Relaxed structures: Fm-3m Al(111) on P-6m2 MoP(0001)

9 cells of Al(111) on 7 of MoP(0001), with [01-1] along [5-4-10]; the film is strained by +1.2% and +1.2% in the plane and −0.8% along its normal. The learned potential PET-MAD placed the film on the substrate, for up to three pairs of terminations. DFT then relaxed up to 6 Å on each side of the interface, with the rest of the substrate held and the rest of the film rigid, and the same atoms of each slab alone.

The interface (Al54Mo28P28), relaxed in r2SCAN+rVV10:
110
Lattice="-1.6146 8.3897 0 -6.4584 -5.5932 0 0 0 38.4" pbc="T T F"
P -6.458 -3.731 6.914
P -4.843 -0.935 6.914
P -1.614 -0.935 6.914
P -6.458 1.862 6.914
P -3.228 1.862 6.914
P -4.843 4.659 6.914
P -1.614 4.659 6.914
Mo -4.844 -2.8 8.505
Mo -6.459 -0.003 8.505
Mo -3.23 -0.003 8.505
Mo -4.844 2.793 8.505
Mo -1.615 2.793 8.505
Mo -3.23 5.59 8.505
Mo -1.615 8.386 8.505
P -6.458 -3.729 10.093
P -4.844 -0.932 10.093
P -1.615 -0.932 10.093
P -6.458 1.864 10.093
P -3.229 1.864 10.093
P -4.844 4.661 10.093
P -1.614 4.661 10.093
Mo -4.844 -2.797 11.688
Mo -6.458 0 11.688
Mo -3.229 0 11.688
Mo 0 0 11.688
Mo -4.844 2.797 11.688
Mo -1.615 2.797 11.688
Mo -3.229 5.593 11.688
P -6.458 -3.724 13.269
P -4.845 -0.932 13.269
P -1.621 -0.934 13.266
P -6.457 1.86 13.269
P -3.218 1.865 13.268
P -4.847 4.649 13.268
P -1.621 4.671 13.267
Mo -0.006 -0.001 14.841
Mo -4.835 -2.795 14.858
Mo -6.465 -0.006 14.859
Mo -3.236 0.006 14.857
Mo -4.826 2.774 14.856
Mo -1.609 2.822 14.856
Mo -3.258 5.591 14.863
P -6.447 -3.734 16.445
P -4.849 -0.936 16.5
P -1.624 -0.924 16.458
P -6.47 1.849 16.455
P -3.149 1.875 16.494
P -4.869 4.576 16.495
P -1.675 4.713 16.498
Mo -6.458 -5.585 17.965
Mo -4.855 -2.851 18.022
Mo -6.495 0.024 18.03
Mo -3.186 0.019 18.029
Mo -4.812 2.608 18.008
Mo -1.464 2.904 18.013
Mo -3.418 5.656 18.024
Al -6.031 -4.084 20.096
Al -3.605 -1.876 20.073
Al -6.272 -1.559 20.069
Al -1.511 -0.429 20.088
Al -4.669 0.611 20.061
Al -6.958 1.681 20.081
Al -2.621 2.212 20.131
Al -4.811 3.941 20.138
Al -2.226 4.976 20.13
Al -4.301 -3.725 22.419
Al -4.827 -0.947 22.405
Al -7.497 -0.018 22.43
Al -2.682 0.918 22.435
Al -5.382 1.871 22.38
Al -0.542 2.767 22.407
Al -3.22 3.722 22.414
Al -3.719 6.524 22.39
Al -8.057 2.792 22.451
Al -5.348 -2.458 24.694
Al -3.196 -0.593 24.694
Al -5.886 0.339 24.694
Al -1.043 1.271 24.694
Al -3.734 2.203 24.694
Al -6.425 3.135 24.694
Al -1.581 4.067 24.694
Al -4.272 5 24.694
Al -2.119 6.864 24.694
Al -5.886 -4.011 26.972
Al -3.734 -2.147 26.972
Al -6.425 -1.215 26.972
Al -1.581 -0.283 26.972
Al -4.272 0.649 26.972
Al -6.963 1.582 26.972
Al -2.119 2.514 26.972
Al -4.81 3.446 26.972
Al -2.657 5.31 26.972
Al -6.961 -2.769 29.246
Al -4.808 -0.904 29.246
Al -7.499 0.028 29.246
Al -2.655 0.96 29.246
Al -5.346 1.892 29.246
Al -8.037 2.824 29.246
Al -3.193 3.757 29.246
Al -5.885 4.689 29.246
Al -3.732 6.553 29.246
Al -5.35 -2.462 31.547
Al -3.197 -0.597 31.547
Al -5.888 0.335 31.547
Al -1.044 1.267 31.547
Al -3.735 2.199 31.547
Al -6.426 3.131 31.547
Al -1.583 4.064 31.547
Al -4.274 4.996 31.547
Al -2.121 6.86 31.547

The strained slab of Fm-3m Al(111) alone (Al54), relaxed in r2SCAN+rVV10:
54
Lattice="-1.6146 8.3897 0 -6.4584 -5.5932 0 0 0 25.6" pbc="T T F"
Al -5.925 -4.065 7.053
Al -3.772 -2.2 7.053
Al -6.463 -1.268 7.053
Al -1.619 -0.336 7.053
Al -4.31 0.596 7.053
Al -7.001 1.529 7.053
Al -2.157 2.461 7.053
Al -4.848 3.393 7.053
Al -2.696 5.257 7.053
Al -4.848 -0.956 9.383
Al -2.695 0.909 9.383
Al -5.386 1.841 9.383
Al -0.542 2.773 9.383
Al -3.233 3.705 9.383
Al -5.924 4.637 9.383
Al -1.08 5.57 9.383
Al -3.771 6.502 9.383
Al -1.618 8.366 9.383
Al -5.378 -2.491 11.661
Al -3.226 -0.627 11.661
Al -5.917 0.305 11.661
Al -1.073 1.237 11.661
Al -3.764 2.17 11.661
Al -6.455 3.102 11.661
Al -1.611 4.034 11.661
Al -4.302 4.966 11.661
Al -2.149 6.831 11.661
Al -5.917 -4.045 13.939
Al -3.764 -2.181 13.939
Al -6.455 -1.248 13.939
Al -1.611 -0.316 13.939
Al -4.302 0.616 13.939
Al -6.993 1.548 13.939
Al -2.149 2.48 13.939
Al -4.84 3.413 13.939
Al -2.688 5.277 13.939
Al -6.991 -2.802 16.213
Al -4.838 -0.938 16.213
Al -7.529 -0.006 16.213
Al -2.686 0.926 16.213
Al -5.376 1.859 16.213
Al -8.068 2.791 16.213
Al -3.224 3.723 16.213
Al -5.915 4.655 16.213
Al -3.762 6.52 16.213
Al -5.38 -2.495 18.514
Al -3.227 -0.631 18.514
Al -5.918 0.301 18.514
Al -1.075 1.233 18.514
Al -3.766 2.166 18.514
Al -6.457 3.098 18.514
Al -1.613 4.03 18.514
Al -4.304 4.962 18.514
Al -2.151 6.827 18.514
